Relaxed structures from a DFT study of interstitial H near the interface of Hf0.5Zr0.5O2/SiO2 on Si(001)

They can include metastable forms and reference structures, such as a clean host or a free molecule. Learned potentials proposed many of the starting structures, and made any amorphous part.

A periodic cell (H5Hf17O130Si122Zr16, net moment 1 μB), relaxed in r2SCAN:
290
Lattice="10.8885 0 0 0 10.8885 0 1.0861 -0.355 38.0228" pbc="T T T"
O 2.875 2.708 0.145
O 8.331 8.096 0.187
Si 4.046 3.843 0.289
Si 9.467 9.261 0.28
Si 1.619 1.708 0.439
Si 2.003 7.034 0.358
Si 4.112 9.364 0.41
Si 7.23 6.943 0.509
Si 7.522 1.788 0.585
Si 9.193 3.568 0.617
Si 0.255 8.137 1.546
Si 2.849 0.029 1.625
Si 8.492 0.009 1.73
Si 5.686 2.775 1.662
Si 3.032 5.454 1.71
Si 5.646 8.174 1.734
Si 8.329 5.37 1.823
Si 0.12 2.752 1.857
Si 4.287 1.366 2.985
Si 9.803 6.788 3.011
Si 1.542 9.518 3.008
Si 1.573 4.15 3.074
Si 4.349 6.792 3.124
Si 7.04 9.556 3.051
Si 9.797 1.288 3.203
Si 6.935 4.093 3.175
Si 5.642 0.015 4.393
Si 2.94 2.73 4.381
Si 2.925 8.177 4.393
Si 8.414 8.158 4.378
Si 8.361 2.696 4.453
Si 0.231 5.481 4.451
Si 5.65 5.46 4.541
Si 0.27 10.828 4.501
Si 1.618 1.365 5.797
Si 6.993 1.352 5.793
Si 4.26 4.073 5.811
Si 9.745 4.084 5.786
Si 1.582 6.837 5.795
Si 7.066 6.829 5.813
Si 4.295 9.534 5.773
Si 9.745 9.491 5.805
Si 8.374 -0.011 7.128
Si 0.226 2.722 7.144
Si 5.648 2.722 7.148
Si 2.922 5.463 7.149
Si 5.673 8.185 7.149
Si 2.963 0.011 7.17
Si 8.403 5.444 7.173
Si 0.216 8.152 7.173
Si 4.325 1.374 8.536
Si 9.728 1.355 8.49
Si 1.571 4.109 8.507
Si 7.009 4.076 8.509
Si 4.306 6.803 8.505
Si 9.754 6.802 8.55
Si 1.58 9.524 8.511
Si 7.038 9.541 8.519
Si 11.068 -0.026 9.845
Si 5.704 0.022 9.884
Si 8.358 2.703 9.866
Si 2.966 2.779 9.853
Si 5.66 5.441 9.876
Si 11.107 5.438 9.901
Si 2.961 8.176 9.869
Si 8.378 8.172 9.894
Si 1.572 1.375 11.092
Si 9.692 4.08 11.214
Si 1.595 6.818 11.233
Si 6.999 6.812 11.241
Si 4.362 9.533 11.213
Si 7.038 1.356 11.304
Si 4.328 4.101 11.29
Si 9.717 9.534 11.285
Si 2.976 0.082 12.424
Si 11.07 2.652 12.453
Si 2.976 5.514 12.622
Si 8.348 5.457 12.597
Si 5.689 8.181 12.648
Si 11.122 8.172 12.598
Si 8.34 -0.04 12.716
Si 5.689 2.727 12.678
Si 1.54 4.04 13.727
Si 1.676 9.607 13.772
Si 4.29 1.31 13.952
Si 9.794 1.323 13.953
Si 9.743 6.814 13.95
Si 7.02 4.121 14.056
Si 4.261 6.922 14.066
Si 7.01 9.481 14.173
Si 2.637 2.52 15.086
Si 10.953 5.184 15.092
Si 0.568 0.185 15.194
Si 8.738 2.97 15.214
Si 5.853 5.772 15.335
Si 3.286 8.774 15.251
Si 5.105 10.4 15.265
Si 8.252 7.848 15.478
O 1.578 1.394 15.626
O 9.86 4.084 15.694
O 7.071 6.765 15.782
H 0.863 5.813 16.166
O 3.069 3.339 16.419
O 8.187 2.198 16.543
O 11.215 10.255 16.596
H 5.384 -0.053 16.663
O 5.098 5.438 16.739
O 2.5 8.656 16.716
O 8.925 8.115 16.957
Si 1.298 9.369 17.573
O 6.496 3.608 17.886
Si 7.862 2.749 18.034
Si 2.599 3.388 17.971
O 10.037 5.926 17.974
O 1.075 3.986 18.079
Si 5.313 4.68 18.144
Si 9.792 7.514 18.206
O 11.233 8.251 18.248
O 9.235 3.49 18.524
O 2.687 1.902 18.573
Si 10.512 4.517 18.65
O 3.832 4.219 18.651
O 1.984 10.267 18.728
O 7.415 1.551 18.992
O 5.93 5.613 19.313
Si 2.091 0.775 19.556
O 8.997 7.741 19.628
O 0.589 1.292 19.915
O 6.66 10.104 19.976
O 10.749 4.798 20.214
Si 7.533 0.572 20.262
O 9.137 0.289 20.393
Si 6.385 5.242 20.828
O 2.962 0.619 20.898
Si 10.382 1.056 21.054
O 7.84 4.601 21.078
Si 9.208 8.032 21.219
Hf 6 8.843 21.325
O 5.308 4.19 21.469
O 6.373 6.713 21.528
O 10.407 8.987 21.514
O 7.114 1.225 21.665
O 3.28 5.778 21.71
Zr 9.738 4.513 21.834
O 10.031 2.449 21.882
O 4.147 8.262 21.925
O 7.875 8.631 22.041
O 9.349 6.646 22.105
O 2.87 3.175 22.2
Si 3.919 4.388 22.241
O 1.55 7.692 22.175
O 10.99 0.306 22.36
Si 3.023 7.203 22.412
O 5.417 10.301 22.586
Hf 3.179 1.08 22.821
Zr 0.686 9.248 23.119
O 11.311 4.843 23.168
O 2.562 9.997 23.277
Zr 7.593 6.682 23.375
Hf 6.598 0.88 23.556
O 4.946 1.992 23.564
O 1.593 1.848 23.762
O 3.861 4.616 23.901
O 6.463 5.051 23.862
Hf 10.432 1.587 23.953
O 8.418 2.011 24.017
O 8.861 4.907 23.969
O 3.334 7.224 24.086
O 5.878 7.641 24.091
Hf 1.863 3.861 24.198
Zr 4.425 9.233 24.153
O 11.473 7.868 24.703
O 10.63 -0.206 24.79
Zr 10.436 6.049 24.786
O 8.731 7.491 24.851
O 6.273 10.17 24.906
O 3.744 0.347 25.014
Hf 5.041 5.963 25.04
Zr 7.488 3.634 25.058
O 10.973 3.135 25.273
O 1.398 5.519 25.505
O 6.588 1.706 25.569
Zr 4.495 2.202 25.763
O 2.655 3.1 25.963
O 5.591 4.089 26.02
Hf 2.141 7.375 26.057
O 3.705 8.8 26.071
O 6.707 6.334 26.383
O 3.76 6.097 26.573
O 8.649 9.755 26.612
O 9.81 6.054 26.689
Zr 6.817 -0.213 26.786
Hf 10.537 10.496 26.821
Hf 8.31 7.614 26.854
O 1.233 9.149 26.934
Zr 3.06 10.57 26.929
O 1.44 0.852 26.975
O 8 3.779 26.964
O 9.927 1.528 27.096
Hf 0.905 2.791 27.154
O 4.831 0.801 27.414
O 6.516 8.833 27.643
Zr 6.479 4.942 27.932
O 1.848 6.878 28.113
O 9.948 7.931 28.197
O 7.321 1.145 28.251
O 10.38 3.965 28.277
Hf 8.866 2.548 28.433
O 2.199 3.8 28.421
O 4.869 3.684 28.518
Zr 3.352 5.487 28.525
O 8.031 6.168 28.629
Hf 9.959 5.896 28.845
O 5.198 6.436 28.915
O 2.775 9.693 28.928
O 10.607 10.371 28.939
Zr 0.831 8.539 29.036
Zr 5.597 1.862 29.203
Hf 5.735 8.362 29.442
O 0.848 1.95 29.526
O 7.266 3.481 29.468
O 5.382 10.479 29.779
O 3.679 1.499 29.896
Hf 2.356 2.982 30.276
O 11.085 6.948 30.304
O 9.203 1.897 30.362
O 3.027 5.1 30.465
O 7.334 8.229 30.459
Hf 3.555 10.378 30.567
Zr 10.842 0.526 30.651
O 9.546 4.67 30.861
O 4.363 8.471 30.992
O 0.949 9.429 30.97
O 5.852 2.439 31.317
Zr 7.892 3.23 31.451
O 1.954 0.923 31.713
O 1.13 3.947 31.766
Si 7.673 8.476 32.011
O 3.54 3.28 32.147
Si 10.554 4.505 32.085
O 7.087 4.961 32.174
Hf 11.148 7.99 32.187
O 9.162 7.992 32.269
O 9.847 0.105 32.383
O 2.332 7.168 32.37
O 7.394 10.015 32.407
Zr 2.802 5.16 32.542
Si 4.874 2.506 32.607
O 7.792 1.749 32.778
O 3.12 9.83 32.791
O 6.501 7.628 32.863
Si 8.378 0.272 33.027
O 4.283 1.046 33.019
O 10.854 5.901 32.952
O 4.75 5.954 33.05
Hf 3.995 8.011 33.011
Si 2.731 0.487 33.085
O 9.855 3.492 33.171
Si 6.412 5.984 33.182
O 5.436 3.282 33.934
H 10.659 5.812 33.911
O 11.188 8.76 34.028
O 1.925 0.776 34.42
O 2.337 5.213 34.476
O 7.19 5.855 34.612
O 8.263 0.079 34.655
Si 9.998 3.393 34.834
O 3.385 7.612 34.883
O 11.509 2.857 35.223
O 9.681 4.94 35.267
O 9.255 7.475 35.32
O 3.482 2.547 35.431
O 8.767 2.541 35.395
Si 5.112 2.789 35.472
Si 2.404 6.463 35.507
Si 10.741 8.185 35.454
O 6.193 1.562 35.639
Si 1.966 1.934 35.56
Si 8.495 6.064 35.562
Si 7.806 1.244 35.673
O 11.777 6.983 35.787
O 5.443 3.811 36.703
O 10.805 9.245 36.704
O 1.892 1.229 37.016
O 2.837 5.897 36.969
O 7.929 5.939 37.071
O 8.166 0.775 37.166
H 5.843 9.588 37.223
H 10.735 3.666 37.309
O 4.115 7.876 37.945

A periodic cell (H5Hf17O130Si122Zr16, charge -1), relaxed in r2SCAN:
290
Lattice="10.8885 0 0 0 10.8885 0 1.0861 -0.355 38.0228" pbc="T T T"
O 2.868 2.759 0.148
O 8.323 8.13 0.243
Si 9.451 9.303 0.153
Si 4.04 3.892 0.286
Si 1.599 1.766 0.4
Si 2.006 7.065 0.377
Si 4.109 9.409 0.415
Si 7.211 6.982 0.483
Si 7.521 1.834 0.572
Si 9.19 3.611 0.603
Si 0.23 8.189 1.49
Si 2.829 0.079 1.602
Si 8.5 0.033 1.677
Si 5.681 2.813 1.652
Si 3.033 5.487 1.73
Si 5.64 8.211 1.733
Si 0.109 2.788 1.846
Si 8.314 5.409 1.804
Si 4.275 1.403 2.968
Si 9.798 6.833 2.976
Si 1.524 9.547 2.974
Si 7.045 9.6 3.025
Si 1.565 4.178 3.071
Si 4.349 6.829 3.129
Si 9.783 1.31 3.175
Si 6.933 4.126 3.163
Si 5.635 0.045 4.371
Si 8.355 2.721 4.435
Si 2.932 2.758 4.375
Si 0.214 5.518 4.429
Si 2.91 8.214 4.376
Si 8.409 8.191 4.355
Si 0.259 -0.033 4.478
Si 5.65 5.491 4.536
Si 1.607 1.389 5.783
Si 6.983 1.38 5.778
Si 4.254 4.101 5.802
Si 9.737 4.113 5.768
Si 1.571 6.866 5.778
Si 7.065 6.861 5.8
Si 9.738 9.519 5.788
Si 4.287 9.564 5.755
Si 8.363 0.013 7.113
Si 0.215 2.747 7.128
Si 5.639 2.746 7.138
Si 2.91 5.49 7.134
Si 5.662 8.21 7.134
Si 2.952 0.035 7.157
Si 8.395 5.468 7.161
Si 0.206 8.178 7.161
Si 4.314 1.396 8.526
Si 9.717 1.378 8.477
Si 1.562 4.131 8.494
Si 7.001 4.1 8.5
Si 4.295 6.826 8.493
Si 9.745 6.824 8.539
Si 1.571 9.545 8.501
Si 7.027 9.563 8.507
Si 11.055 -0.005 9.834
Si 2.953 2.799 9.843
Si 5.692 0.04 9.874
Si 8.347 2.722 9.857
Si 5.647 5.461 9.867
Si 11.096 5.456 9.891
Si 2.949 8.194 9.862
Si 8.366 8.19 9.884
Si 1.559 1.395 11.084
Si 9.682 4.096 11.207
Si 1.583 6.833 11.227
Si 6.988 6.828 11.233
Si 4.351 9.549 11.207
Si 7.025 1.373 11.296
Si 4.316 4.119 11.282
Si 9.704 9.55 11.275
Si 2.962 0.097 12.414
Si 11.058 2.667 12.451
Si 2.961 5.526 12.619
Si 8.334 5.469 12.591
Si 5.676 8.193 12.643
Si 11.106 8.183 12.591
Si 8.326 -0.027 12.708
Si 5.675 2.741 12.671
Si 1.528 4.051 13.732
Si 1.665 9.616 13.761
Si 4.276 1.322 13.945
Si 9.78 1.334 13.947
Si 9.729 6.823 13.948
Si 7.008 4.129 14.052
Si 4.251 6.929 14.063
Si 6.998 9.492 14.17
Si 2.621 2.523 15.088
Si 10.933 5.191 15.094
Si 0.552 0.188 15.184
Si 8.721 2.973 15.217
Si 3.274 8.782 15.239
Si 5.841 5.774 15.336
Si 5.09 10.41 15.257
Si 8.236 7.854 15.478
O 1.562 1.396 15.624
O 9.84 4.091 15.698
O 7.052 6.775 15.785
H 0.836 5.822 16.174
O 3.053 3.324 16.433
O 8.171 2.195 16.545
O 11.197 10.255 16.586
H 5.364 -0.043 16.657
O 5.094 5.422 16.742
O 2.485 8.658 16.704
O 8.909 8.114 16.96
Si 1.281 9.368 17.561
O 6.464 3.57 17.898
Si 7.844 2.732 18.042
Si 2.574 3.383 17.981
O 10.017 5.925 17.989
O 1.051 3.986 18.077
Si 5.296 4.662 18.148
Si 9.777 7.515 18.21
O 11.22 8.249 18.238
O 9.211 3.489 18.522
O 2.646 1.905 18.603
O 3.81 4.215 18.655
Si 10.49 4.512 18.658
O 1.968 10.265 18.716
O 7.422 1.529 19.007
O 5.922 5.588 19.316
Si 2.056 0.759 19.568
O 8.99 7.754 19.632
O 11.437 1.248 19.937
O 6.623 10.099 20.007
O 10.733 4.773 20.222
Si 7.503 0.563 20.293
O 9.099 0.259 20.453
Si 6.373 5.22 20.835
O 2.931 0.586 20.906
Si 10.357 1.025 21.096
O 7.824 4.57 21.083
Si 9.199 8.018 21.229
Hf 5.983 8.826 21.357
O 5.288 4.173 21.471
O 6.365 6.697 21.523
O 10.403 8.961 21.545
O 7.063 1.226 21.687
O 3.26 5.757 21.709
Zr 9.725 4.476 21.848
O 10.014 2.421 21.911
O 4.129 8.24 21.913
O 9.332 6.618 22.091
O 7.866 8.617 22.052
O 2.866 3.138 22.202
Si 3.896 4.366 22.243
O 1.538 7.666 22.205
O 10.976 0.275 22.394
Si 3.013 7.18 22.422
O 5.376 10.299 22.617
Hf 3.16 1.041 22.827
O 11.308 4.793 23.175
Zr 0.672 9.221 23.162
O 2.561 9.968 23.311
Zr 7.591 6.658 23.376
Hf 6.58 0.86 23.59
O 4.902 1.959 23.625
O 1.588 1.805 23.76
O 6.461 5.028 23.849
O 3.84 4.595 23.899
Hf 10.43 1.529 24.021
O 8.411 1.968 24.04
O 8.861 4.878 23.957
O 3.344 7.2 24.09
O 5.873 7.63 24.082
Hf 1.846 3.816 24.223
Zr 4.42 9.208 24.183
O 11.478 7.828 24.733
Zr 10.436 6.019 24.791
O 8.737 7.472 24.831
O 10.629 10.613 24.815
O 6.248 10.152 24.927
Hf 5.035 5.935 25.031
O 3.718 0.319 25.104
Zr 7.512 3.621 25.068
O 10.995 3.068 25.308
O 1.401 5.468 25.509
O 6.582 1.68 25.591
Zr 4.541 2.205 25.806
O 2.7 3.002 25.952
O 5.585 4.029 25.966
Hf 2.146 7.309 26.092
O 3.712 8.75 26.093
O 6.71 6.266 26.349
O 3.77 6.035 26.573
O 8.608 9.756 26.574
O 9.782 5.981 26.656
Hf 8.301 7.592 26.843
Zr 6.808 10.629 26.826
O 1.456 0.76 26.901
O 1.277 9.105 26.946
Hf 10.522 10.398 26.88
O 8.002 3.745 26.963
Zr 3.012 10.449 26.988
O 9.937 1.444 27.122
Hf 0.931 2.699 27.229
O 4.721 0.855 27.406
O 6.522 8.77 27.628
Zr 6.496 4.918 27.945
O 1.882 6.853 28.12
O 9.955 7.946 28.062
O 7.295 1.124 28.244
O 10.406 3.911 28.247
O 2.256 3.743 28.388
Hf 8.895 2.497 28.469
O 4.904 3.622 28.475
Zr 3.345 5.465 28.574
O 8.016 6.187 28.602
Hf 9.956 5.862 28.818
O 5.213 6.377 28.931
O 2.775 9.681 28.959
O 10.597 10.323 28.965
Zr 11.692 8.506 29.128
Zr 5.622 1.866 29.276
O 0.942 1.823 29.4
O 7.291 3.462 29.46
Hf 5.803 8.309 29.482
O 5.425 10.432 29.717
O 3.754 1.464 29.962
O 11.011 6.94 30.179
O 9.257 1.878 30.348
Hf 2.368 2.92 30.279
O 2.861 5.074 30.461
O 7.41 8.201 30.484
Hf 3.613 10.323 30.603
Zr 10.926 0.464 30.708
O 9.547 4.62 30.741
O 4.419 8.434 30.962
O 0.923 9.371 31.023
O 5.834 2.54 31.321
Zr 7.916 3.257 31.479
O 2.036 0.833 31.684
O 1.018 3.481 31.705
Si 10.607 4.407 31.934
O 7.102 4.98 32.146
Si 7.729 8.418 32.054
O 3.496 3.361 32.167
O 9.866 0.179 32.383
O 2.418 7.236 32.42
O 9.174 7.845 32.357
O 7.477 9.97 32.411
O 11.342 5.717 32.454
Hf 11.165 7.855 32.461
Si 4.845 2.62 32.616
Zr 2.519 5.181 32.573
O 7.763 1.73 32.729
O 3.299 9.848 32.799
O 6.5 7.618 32.864
Si 8.395 0.28 33.029
O 4.32 1.139 33.034
O 4.755 5.936 33.042
Si 2.811 0.479 33.092
O 9.75 3.631 33.119
Hf 4.115 7.956 33.056
Si 6.401 5.957 33.192
O 5.453 3.373 33.934
O 11.197 9.152 34.012
H 10.942 6.982 34.122
O 1.974 0.825 34.392
O 2.36 5.331 34.535
O 8.239 0.118 34.649
O 7.222 5.862 34.596
Si 9.991 3.5 34.778
O 3.571 7.64 34.935
O 11.513 2.926 35.124
O 8.792 2.58 35.328
O 9.684 4.982 35.337
Si 10.806 8.19 35.28
O 3.486 2.626 35.417
O 9.233 7.568 35.424
Si 1.964 2.007 35.505
Si 5.116 2.864 35.462
Si 7.814 1.313 35.644
O 6.199 1.639 35.624
Si 8.524 6.13 35.556
Si 2.502 6.57 35.573
O 1.138 7.322 35.997
O 10.712 9.303 36.613
O 5.443 3.868 36.711
O 1.873 1.329 36.979
O 2.927 5.892 37.001
O 8.159 0.859 37.146
O 7.897 5.986 37.06
H 5.846 9.623 37.227
H 10.755 3.683 37.295
O 4.111 7.918 37.98

A periodic cell (H5Hf17O130Si122Zr16, charge -1), relaxed in r2SCAN:
290
Lattice="10.8885 0 0 0 10.8885 0 1.0861 -0.355 38.0228" pbc="T T T"
O 2.901 2.639 0.138
Si 4.059 3.779 0.236
O 8.344 8.076 0.218
Si 1.623 1.63 0.332
Si 9.471 9.25 0.262
Si 2.029 7.038 0.374
Si 4.138 9.368 0.433
Si 7.552 1.781 0.548
Si 7.215 6.941 0.493
Si 9.207 3.557 0.566
Si 0.266 8.134 1.538
Si 2.849 0.02 1.623
Si 5.699 2.741 1.633
Si 8.501 -0.002 1.711
Si 3.058 5.413 1.672
Si 0.146 2.717 1.769
Si 8.332 5.349 1.781
Si 5.66 8.165 1.75
Si 4.3 1.345 2.969
Si 1.581 4.115 3.021
Si 9.806 6.767 2.98
Si 1.556 9.501 3.003
Si 7.058 9.549 3.046
Si 6.949 4.068 3.141
Si 4.356 6.758 3.106
Si 9.822 1.285 3.159
Si 5.653 0.001 4.382
Si 2.95 2.715 4.354
Si 8.379 2.679 4.422
Si 0.243 5.452 4.41
Si 2.935 8.149 4.377
Si 8.431 8.14 4.36
Si 5.667 5.435 4.518
Si 0.278 10.821 4.479
Si 7.009 1.339 5.773
Si 1.63 1.352 5.776
Si 4.269 4.055 5.789
Si 9.758 4.068 5.759
Si 1.586 6.809 5.77
Si 7.078 6.81 5.791
Si 4.306 9.512 5.754
Si 9.758 9.479 5.785
Si 2.972 -0.006 7.149
Si 8.384 -0.026 7.11
Si 0.237 2.707 7.123
Si 5.659 2.707 7.128
Si 2.931 5.445 7.129
Si 5.684 8.165 7.131
Si 8.416 5.427 7.151
Si 0.228 8.135 7.151
Si 9.738 1.341 8.472
Si 4.335 1.358 8.517
Si 1.581 4.093 8.49
Si 7.02 4.063 8.49
Si 4.314 6.787 8.488
Si 9.763 6.788 8.531
Si 1.59 9.507 8.491
Si 7.047 9.525 8.502
Si 11.078 -0.04 9.827
Si 8.368 2.689 9.849
Si 2.975 2.763 9.837
Si 5.713 0.007 9.867
Si 5.669 5.426 9.859
Si 11.116 5.425 9.884
Si 2.97 8.162 9.853
Si 8.388 8.158 9.878
Si 1.579 1.362 11.079
Si 9.7 4.068 11.199
Si 1.603 6.805 11.219
Si 7.006 6.798 11.226
Si 4.369 9.522 11.199
Si 7.046 1.344 11.288
Si 4.337 4.088 11.275
Si 9.726 9.521 11.269
Si 2.984 0.07 12.412
Si 11.078 2.641 12.441
Si 8.355 5.444 12.585
Si 2.984 5.502 12.609
Si 5.696 8.169 12.633
Si 11.129 8.159 12.585
Si 8.349 -0.051 12.701
Si 5.698 2.716 12.665
Si 1.547 4.03 13.718
Si 1.683 9.596 13.761
Si 4.297 1.302 13.941
Si 9.798 1.315 13.943
Si 9.749 6.803 13.939
Si 7.026 4.109 14.048
Si 4.268 6.912 14.055
Si 7.017 9.47 14.158
Si 2.643 2.511 15.079
Si 10.956 5.173 15.082
Si 0.574 0.177 15.179
Si 8.743 2.959 15.212
Si 3.294 8.768 15.24
Si 5.114 10.391 15.25
Si 5.861 5.764 15.326
Si 8.257 7.84 15.466
O 1.586 1.383 15.619
O 9.865 4.074 15.692
O 7.079 6.755 15.78
H 0.862 5.804 16.159
O 3.069 3.326 16.419
O 8.196 2.192 16.549
O 11.219 10.251 16.586
H 5.393 -0.066 16.65
O 5.102 5.433 16.731
O 2.513 8.661 16.712
O 8.93 8.116 16.947
Si 1.305 9.371 17.563
O 6.501 3.607 17.881
Si 7.868 2.751 18.035
Si 2.598 3.39 17.968
O 10.034 5.933 17.981
O 1.077 3.997 18.078
Si 5.318 4.68 18.138
Si 9.796 7.524 18.2
O 11.242 8.25 18.237
O 9.239 3.496 18.525
O 2.669 1.909 18.586
O 3.836 4.216 18.646
Si 10.514 4.524 18.652
O 1.979 10.272 18.724
O 7.421 1.563 19.008
O 5.932 5.613 19.307
Si 2.069 0.777 19.558
O 9.009 7.775 19.622
O 11.451 1.281 19.916
O 6.632 10.135 20.011
O 10.754 4.801 20.216
Si 7.513 0.598 20.291
O 9.111 0.301 20.445
Si 6.384 5.264 20.828
O 2.936 0.622 20.905
Si 10.372 1.067 21.078
O 7.838 4.619 21.081
Si 9.216 8.059 21.216
Hf 5.99 8.87 21.365
O 5.301 4.219 21.473
O 6.374 6.743 21.511
O 10.415 9.009 21.53
O 7.078 1.264 21.685
O 3.273 5.808 21.706
Zr 9.74 4.525 21.839
O 10.028 2.464 21.896
O 4.132 8.292 21.899
O 7.883 8.656 22.042
O 9.353 6.665 22.088
O 2.876 3.188 22.196
Si 3.907 4.415 22.238
O 1.545 7.712 22.204
O 10.999 0.325 22.377
Si 3.023 7.233 22.416
O 5.376 10.354 22.618
Hf 3.17 1.09 22.82
Zr 0.681 9.272 23.149
O 11.318 4.844 23.171
O 2.569 10.017 23.315
Zr 7.606 6.713 23.366
Hf 6.586 0.914 23.586
O 4.909 2.014 23.619
O 1.599 1.858 23.757
O 6.475 5.089 23.842
O 3.848 4.649 23.894
Hf 10.438 1.593 23.992
O 8.419 2.026 24.029
O 8.873 4.932 23.954
O 3.354 7.258 24.088
O 5.882 7.69 24.061
Hf 1.856 3.869 24.218
Zr 4.429 9.269 24.189
O 11.485 7.885 24.729
O 10.627 -0.213 24.791
Zr 10.443 6.074 24.79
O 8.74 7.522 24.834
O 6.266 10.206 24.924
Hf 5.046 5.993 25.021
O 3.73 0.375 25.105
Zr 7.521 3.677 25.06
O 10.999 3.124 25.296
O 1.407 5.523 25.506
O 6.591 1.737 25.585
Zr 4.548 2.265 25.798
O 5.596 4.089 25.95
O 2.706 3.061 25.951
Hf 2.163 7.361 26.078
O 3.721 8.813 26.103
O 6.707 6.342 26.351
O 3.78 6.085 26.561
O 8.63 9.791 26.59
O 9.787 6.045 26.657
Zr 6.831 -0.199 26.82
Hf 10.535 10.483 26.847
O 1.467 0.825 26.898
Hf 8.308 7.637 26.852
O 1.283 9.164 26.942
O 8.001 3.809 26.957
Zr 3.027 10.514 27.005
O 9.93 1.511 27.107
Hf 0.927 2.764 27.221
O 4.73 0.916 27.4
O 6.505 8.857 27.64
Zr 6.497 4.983 27.939
O 1.911 6.919 28.111
O 9.964 7.967 28.109
O 7.296 1.184 28.244
O 10.394 3.976 28.242
O 2.24 3.805 28.388
Hf 8.883 2.561 28.466
O 4.903 3.703 28.451
Zr 3.363 5.503 28.571
O 8.019 6.237 28.593
Hf 9.95 5.903 28.836
O 5.204 6.461 28.926
O 10.616 10.375 28.921
O 2.781 9.788 28.992
Zr 0.832 8.556 29.069
Zr 5.608 1.928 29.268
O 0.894 1.916 29.38
O 7.289 3.522 29.457
Hf 5.733 8.403 29.478
O 5.415 10.547 29.755
O 3.709 1.567 29.923
O 11.076 6.96 30.195
O 9.261 1.94 30.345
Hf 2.319 2.991 30.288
O 2.906 5.104 30.458
O 7.342 8.23 30.455
Zr 10.883 0.528 30.657
O 9.515 4.752 30.745
Hf 3.615 10.458 30.665
O 4.391 8.553 31.008
O 11.76 9.389 30.977
O 5.811 2.575 31.292
Zr 7.884 3.295 31.503
O 1.934 0.908 31.654
O 0.984 3.718 31.705
Si 10.515 4.558 31.995
Si 7.666 8.42 32.028
O 7.018 5.008 32.142
O 3.462 3.379 32.191
Hf 11.121 7.897 32.231
O 9.849 0.086 32.316
O 2.347 7.238 32.33
O 9.128 7.853 32.278
O 7.425 9.965 32.408
Si 4.811 2.593 32.586
Zr 2.472 5.193 32.573
O 7.764 1.692 32.659
O 11.174 5.845 32.701
O 4.252 1.068 32.801
O 6.447 7.633 32.849
O 3.096 9.878 32.826
Si 8.393 0.252 32.985
O 9.601 3.674 33.047
Si 2.686 0.552 33.11
O 4.665 5.988 33.054
Hf 3.978 8.01 33.057
Si 6.311 5.986 33.185
O 5.52 3.245 33.898
O 11.147 8.724 34.024
O 1.886 0.988 34.377
O 2.379 5.226 34.521
O 8.347 0.084 34.608
O 7.1 5.886 34.607
Si 9.844 3.449 34.73
O 3.333 7.653 34.909
O 11.251 2.762 34.994
O 3.643 2.314 35.326
O 8.564 2.625 35.26
O 9.558 4.948 35.286
O 9.19 7.502 35.337
Si 5.18 2.688 35.426
Si 8.425 6.082 35.541
Si 2.379 6.482 35.542
Si 10.697 8.149 35.454
Si 7.831 1.232 35.621
O 6.215 1.43 35.601
Si 1.956 2.147 35.66
O 11.753 6.982 35.835
H 1.954 3.369 36.498
O 5.514 3.716 36.671
O 10.77 9.231 36.692
O 1.968 1.003 36.93
O 2.85 5.926 36.989
O 8.264 0.792 37.107
O 7.846 5.998 37.062
H 10.693 3.62 37.231
H 5.881 9.595 37.256
O 4.15 7.874 37.972
